Relaxed point defects in Mg2Nb2O7 (C2/m)

Each is one defect in a periodic cell, named by the atoms that it adds and removes. Nearby atoms may have rearranged, and its site needn't be the most stable one. Unless it was free, the lattice is the bulk crystal's, which may come from another functional.

One O vacancy (Mg12Nb12O41), relaxed in HSE06:
65
Lattice="-1.1201 8.7664 5.1521 0 -17.5329 0 8.7233 13.1497 5.176" pbc="T T T"
O 1.329 -7.259 1.031
O 1.323 -10.318 1.072
O 0.782 -1.537 1.174
O 0.751 1.473 1.205
O 0.098 -13.054 1.418
O 0.015 -4.514 1.44
Nb 1.242 -8.777 2.024
Nb 0.864 -0.036 2.15
O 2.623 -4.473 2.518
O 2.756 4.411 2.492
O -0.56 -8.766 2.576
Nb 4.297 -8.742 3.12
Nb 4.13 -0.006 3.092
Nb 0.867 -4.507 3.218
Nb 0.994 4.515 3.172
O 2.125 -8.737 3.715
O 5.264 -4.361 3.766
O 1.911 -0.018 3.759
O 5.324 4.366 3.845
O 4.208 -7.2 4.097
O 4.078 -1.544 4.078
O 4.075 1.521 4.093
O 1.076 6.026 4.149
O 4.233 7.271 4.135
O 0.973 -2.992 4.213
O 1.021 3.025 4.22
O 0.96 -5.991 4.268
Mg 2.377 -7.152 5.121
Mg -0.976 -2.769 5.119
Mg 2.155 1.605 5.15
Mg -0.889 2.808 5.095
Mg 2.341 7.224 5.104
Mg 5.397 -2.723 5.154
Mg 2.206 -1.66 5.175
Mg 8.579 -1.614 5.209
Mg 5.227 2.768 5.208
Mg 5.262 5.926 5.224
Mg 8.493 10.342 5.233
Mg 5.448 11.545 5.178
O 6.63 -1.391 6.115
O 6.643 1.607 6.06
O 6.583 10.125 6.108
O 3.525 -2.84 6.25
O 3.395 2.817 6.231
O 3.37 5.879 6.193
O 6.527 7.124 6.179
O 3.528 11.629 6.235
O 2.279 8.783 6.484
O 2.339 -0.022 6.562
O 5.478 4.353 6.614
O 5.692 13.168 6.569
Nb 6.737 0.124 7.11
Nb 3.307 4.358 7.208
Nb 6.609 8.635 7.156
Nb 3.474 13.156 7.236
O 4.981 0.089 7.81
O 4.847 8.738 7.836
Nb 6.739 13.186 8.178
Nb 6.361 4.394 8.304
O 7.506 8.67 8.911
O 7.588 17.664 8.888
O 6.852 11.677 9.123
O 6.822 14.687 9.154
O 6.274 2.876 9.297
O 6.28 5.934 9.256
